Relaxed structures from a DFT study of CH3CH2C adsorbed on Mo/Si-terminated tetragonal MoSi2(110)

They can include metastable forms and reference structures, such as a clean host or a free molecule. Learned potentials proposed many of the starting structures, and made any amorphous part.

A slab (C3H5Mo28Si56), relaxed in rev-vdW-DF2 with the first 42 atoms held:
92
Lattice="12.0174 0 0 -6.0044 10.4182 0 0 0 25" pbc="T T F"
Si 10.746 0.245 6
Mo 8.155 0.744 6
Si 5.564 1.243 6
Si 3.021 1.733 6
Mo 0.43 2.232 6
Si 9.857 2.732 6
Si 7.314 3.222 6
Mo 4.723 3.721 6
Si 2.132 4.22 6
Si -0.411 4.71 6
Mo -3.002 5.209 6
Si 6.424 5.708 6
Si 3.881 6.198 6
Mo 1.29 6.697 6
Si -1.301 7.197 6
Si -3.844 7.686 6
Mo 5.583 8.186 6
Si 2.992 8.685 6
Si 0.449 9.175 6
Mo -2.142 9.674 6
Si -4.733 10.173 6
Mo 0 0 8.274
Si 9.426 0.499 8.274
Si 6.884 0.989 8.274
Mo 4.293 1.488 8.274
Si 1.702 1.988 8.274
Si -0.841 2.477 8.274
Mo 8.585 2.977 8.274
Si 5.994 3.476 8.274
Si 3.451 3.966 8.274
Mo 0.86 4.465 8.274
Si -1.731 4.964 8.274
Si 7.744 5.454 8.274
Mo 5.153 5.953 8.274
Si 2.562 6.452 8.274
Si 0.019 6.942 8.274
Mo -2.572 7.441 8.274
Si 6.854 7.941 8.274
Si 4.312 8.431 8.274
Mo 1.721 8.93 8.274
Si -0.871 9.429 8.274
Si -3.413 9.919 8.274
Mo 8.161 0.745 10.54
Mo 0.426 2.232 10.523
Mo 4.719 3.704 10.508
Mo -2.998 5.225 10.507
Mo 1.294 6.696 10.521
Mo 5.576 8.187 10.545
Mo -2.143 9.674 10.509
Si 10.739 0.25 10.581
Si 5.57 1.236 10.578
Si 3.017 1.729 10.56
Si 9.858 2.756 10.559
Si 7.308 3.232 10.558
Si 2.129 4.211 10.565
Si -0.409 4.719 10.564
Si 6.43 5.697 10.557
Si 3.88 6.174 10.562
Si -1.296 7.201 10.561
Si -3.848 7.693 10.575
Si 3 8.678 10.584
Si 0.457 9.174 10.572
Si -4.741 10.175 10.573
Mo 11.977 0.023 12.746
Mo 4.274 1.459 12.714
Mo 8.561 3.034 12.707
Mo 0.86 4.466 12.716
Mo 5.18 5.893 12.708
Mo -2.554 7.47 12.714
Mo 1.761 8.912 12.74
Si 9.398 0.735 12.807
Si 1.67 1.964 12.816
Si -0.822 2.527 12.841
Si 5.964 3.418 12.821
Si 3.476 3.952 12.814
Si -1.755 4.98 12.813
Si 7.777 5.508 12.82
Si 2.541 6.41 12.845
Si 0.053 6.972 12.818
Si 4.346 8.191 12.832
Si -0.856 9.417 12.794
Si -3.424 9.932 12.791
Si 6.889 1.011 12.887
Si 6.853 7.913 12.867
C 3.838 9.669 13.808
C 3.83 9.713 15.342
H 11.798 0.236 15.503
H 9.238 0.165 15.671
H 3.317 8.82 15.742
H 5.812 8.884 15.75
C 5.237 9.801 15.942
H 5.199 9.965 17.03

A slab (C3H5Mo28Si56), relaxed in rev-vdW-DF2 with the first 42 atoms held:
92
Lattice="12.0174 0 0 -6.0044 10.4182 0 0 0 25" pbc="T T F"
Si 10.746 0.245 6
Mo 8.155 0.744 6
Si 5.564 1.243 6
Si 3.021 1.733 6
Mo 0.43 2.232 6
Si 9.857 2.732 6
Si 7.314 3.222 6
Mo 4.723 3.721 6
Si 2.132 4.22 6
Si -0.411 4.71 6
Mo -3.002 5.209 6
Si 6.424 5.708 6
Si 3.881 6.198 6
Mo 1.29 6.697 6
Si -1.301 7.197 6
Si -3.844 7.686 6
Mo 5.583 8.186 6
Si 2.992 8.685 6
Si 0.449 9.175 6
Mo -2.142 9.674 6
Si -4.733 10.173 6
Mo 0 0 8.274
Si 9.426 0.499 8.274
Si 6.884 0.989 8.274
Mo 4.293 1.488 8.274
Si 1.702 1.988 8.274
Si -0.841 2.477 8.274
Mo 8.585 2.977 8.274
Si 5.994 3.476 8.274
Si 3.451 3.966 8.274
Mo 0.86 4.465 8.274
Si -1.731 4.964 8.274
Si 7.744 5.454 8.274
Mo 5.153 5.953 8.274
Si 2.562 6.452 8.274
Si 0.019 6.942 8.274
Mo -2.572 7.441 8.274
Si 6.854 7.941 8.274
Si 4.312 8.431 8.274
Mo 1.721 8.93 8.274
Si -0.871 9.429 8.274
Si -3.413 9.919 8.274
Mo 8.159 0.761 10.508
Mo 0.434 2.232 10.523
Mo 4.716 3.72 10.54
Mo -3.002 5.209 10.509
Mo 1.297 6.696 10.545
Mo 5.58 8.187 10.521
Mo -2.146 9.658 10.507
Si 10.748 0.253 10.565
Si 5.57 1.233 10.558
Si 3.02 1.708 10.559
Si 9.86 2.736 10.56
Si 7.308 3.229 10.578
Si 2.139 4.214 10.581
Si -0.404 4.708 10.573
Si 6.416 5.708 10.572
Si 3.873 6.205 10.584
Si -1.296 7.19 10.574
Si -3.848 7.682 10.561
Si 2.993 8.709 10.562
Si 0.444 9.186 10.557
Si -4.736 10.164 10.564
Mo 4.317 1.431 12.707
Mo 8.604 3.006 12.714
Mo 0.9 4.442 12.746
Mo 5.112 5.971 12.74
Mo -2.59 7.412 12.714
Mo 1.694 8.99 12.708
Mo -6.005 10.417 12.716
Si 9.401 0.513 12.814
Si 6.914 1.047 12.821
Si 1.682 1.937 12.841
Si -0.81 2.501 12.816
Si 3.48 3.73 12.807
Si -1.721 4.951 12.791
Si 7.729 5.466 12.794
Si 2.527 6.692 12.832
Si 6.82 7.911 12.817
Si 4.332 8.473 12.845
Si -0.903 9.375 12.82
Si -3.39 9.903 12.813
Si 5.988 3.454 12.887
Si 0.02 6.97 12.867
C 3.034 5.214 13.808
C 3.03 5.163 15.341
H 1.082 4.185 15.471
H 3.641 4.305 15.672
H 1.029 5.952 15.737
H 3.521 6.065 15.751
C 1.619 5.043 15.925
H 1.646 4.867 17.011

A slab (C3H5Mo28Si56), relaxed in rev-vdW-DF2 with the first 42 atoms held:
92
Lattice="12.0174 0 0 -6.0044 10.4182 0 0 0 25" pbc="T T F"
Si 10.746 0.245 6
Mo 8.155 0.744 6
Si 5.564 1.243 6
Si 3.021 1.733 6
Mo 0.43 2.232 6
Si 9.857 2.732 6
Si 7.314 3.222 6
Mo 4.723 3.721 6
Si 2.132 4.22 6
Si -0.411 4.71 6
Mo -3.002 5.209 6
Si 6.424 5.708 6
Si 3.881 6.198 6
Mo 1.29 6.697 6
Si -1.301 7.197 6
Si -3.844 7.686 6
Mo 5.583 8.186 6
Si 2.992 8.685 6
Si 0.449 9.175 6
Mo -2.142 9.674 6
Si -4.733 10.173 6
Mo 0 0 8.274
Si 9.426 0.499 8.274
Si 6.884 0.989 8.274
Mo 4.293 1.488 8.274
Si 1.702 1.988 8.274
Si -0.841 2.477 8.274
Mo 8.585 2.977 8.274
Si 5.994 3.476 8.274
Si 3.451 3.966 8.274
Mo 0.86 4.465 8.274
Si -1.731 4.964 8.274
Si 7.744 5.454 8.274
Mo 5.153 5.953 8.274
Si 2.562 6.452 8.274
Si 0.019 6.942 8.274
Mo -2.572 7.441 8.274
Si 6.854 7.941 8.274
Si 4.312 8.431 8.274
Mo 1.721 8.93 8.274
Si -0.871 9.429 8.274
Si -3.413 9.919 8.274
Mo 8.158 0.744 10.521
Mo 0.423 2.231 10.546
Mo 4.724 3.721 10.509
Mo -2.997 5.208 10.542
Mo 1.288 6.699 10.521
Mo 5.579 8.169 10.507
Mo -2.138 9.69 10.508
Si 10.746 0.22 10.559
Si 5.568 1.248 10.56
Si 3.015 1.741 10.578
Si 9.865 2.725 10.585
Si 7.322 3.221 10.573
Si 2.125 4.221 10.572
Si -0.418 4.716 10.58
Si 6.429 5.701 10.576
Si 3.877 6.194 10.561
Si -1.298 7.221 10.56
Si -3.849 7.697 10.557
Si 2.99 8.676 10.564
Si 0.452 9.184 10.565
Si -4.727 10.162 10.559
Mo 4.312 1.518 12.714
Mo 8.625 2.961 12.746
Mo 0.821 4.488 12.74
Mo 5.135 5.924 12.714
Mo -2.596 7.499 12.707
Mo 1.721 8.933 12.716
Mo 6.038 10.356 12.708
Si 9.408 0.452 12.829
Si 6.916 1.016 12.815
Si -0.805 2.236 12.835
Si 6.006 3.465 12.792
Si 3.438 3.978 12.792
Si -1.76 5.199 12.806
Si 2.528 6.426 12.817
Si 0.04 6.988 12.845
Si 6.823 7.884 12.82
Si 4.335 8.415 12.813
Si -0.895 9.444 12.814
Si -3.381 9.975 12.822
Si 1.698 1.966 12.889
Si 7.748 5.481 12.879
C -1.253 3.734 13.808
C -1.278 3.785 15.34
H 8.629 3.251 15.491
H -0.314 3.427 15.742
H -1.38 4.836 15.665
H 9.745 1.88 15.752
C 9.6 2.954 15.938
H 9.516 3.108 17.024

A slab (C3H5Mo28Si56), relaxed in rev-vdW-DF2 with the first 42 atoms held:
92
Lattice="12.0174 0 0 -6.0044 10.4182 0 0 0 25" pbc="T T F"
Si 10.746 0.245 6
Mo 8.155 0.744 6
Si 5.564 1.243 6
Si 3.021 1.733 6
Mo 0.43 2.232 6
Si 9.857 2.732 6
Si 7.314 3.222 6
Mo 4.723 3.721 6
Si 2.132 4.22 6
Si -0.411 4.71 6
Mo -3.002 5.209 6
Si 6.424 5.708 6
Si 3.881 6.198 6
Mo 1.29 6.697 6
Si -1.301 7.197 6
Si -3.844 7.686 6
Mo 5.583 8.186 6
Si 2.992 8.685 6
Si 0.449 9.175 6
Mo -2.142 9.674 6
Si -4.733 10.173 6
Mo 0 0 8.274
Si 9.426 0.499 8.274
Si 6.884 0.989 8.274
Mo 4.293 1.488 8.274
Si 1.702 1.988 8.274
Si -0.841 2.477 8.274
Mo 8.585 2.977 8.274
Si 5.994 3.476 8.274
Si 3.451 3.966 8.274
Mo 0.86 4.465 8.274
Si -1.731 4.964 8.274
Si 7.744 5.454 8.274
Mo 5.153 5.953 8.274
Si 2.562 6.452 8.274
Si 0.019 6.942 8.274
Mo -2.572 7.441 8.274
Si 6.854 7.941 8.274
Si 4.312 8.431 8.274
Mo 1.721 8.93 8.274
Si -0.871 9.429 8.274
Si -3.413 9.919 8.274
Si 10.759 0.242 10.538
Si 5.552 1.246 10.54
Mo 0.43 2.239 10.522
Mo 4.723 3.724 10.518
Mo -3.001 5.216 10.502
Mo 1.29 6.688 10.5
Mo 5.583 8.183 10.518
Mo -2.141 9.668 10.524
Mo 8.154 0.745 10.557
Si 3.014 1.735 10.568
Si 9.858 2.737 10.585
Si 7.316 3.227 10.584
Si 2.133 4.222 10.572
Si -0.414 4.713 10.564
Si 6.428 5.707 10.563
Si 3.878 6.2 10.564
Si -1.296 7.194 10.565
Si -3.844 7.684 10.572
Si 2.991 8.678 10.585
Si 0.449 9.169 10.585
Si -4.726 10.172 10.569
Mo 0.013 -0.001 12.712
Mo 4.279 1.493 12.711
Mo 0.86 4.495 12.716
Mo 5.153 5.953 12.711
Mo -2.569 7.412 12.717
Si 9.539 0.482 12.809
Si 6.768 1.013 12.822
Si 1.664 2.002 12.84
Mo 8.585 2.959 12.75
Si 5.949 3.482 12.845
Si 3.477 3.965 12.826
Si -1.764 4.94 12.795
Si 7.769 5.425 12.795
Si 2.537 6.485 12.794
Si 0.056 6.969 12.796
Si 6.828 7.944 12.828
Mo 1.727 8.949 12.75
Si -3.375 9.906 12.842
Si -0.797 2.48 12.861
Si 4.357 8.425 12.854
Si -0.913 9.429 12.863
C 8.148 0.698 14.024
C 8.174 0.699 15.539
H 8.623 2.824 15.745
H 9.156 0.33 15.889
H 6.889 2.432 15.881
H 1.419 10.402 15.924
C 7.902 2.084 16.136
H 7.995 2.075 17.233
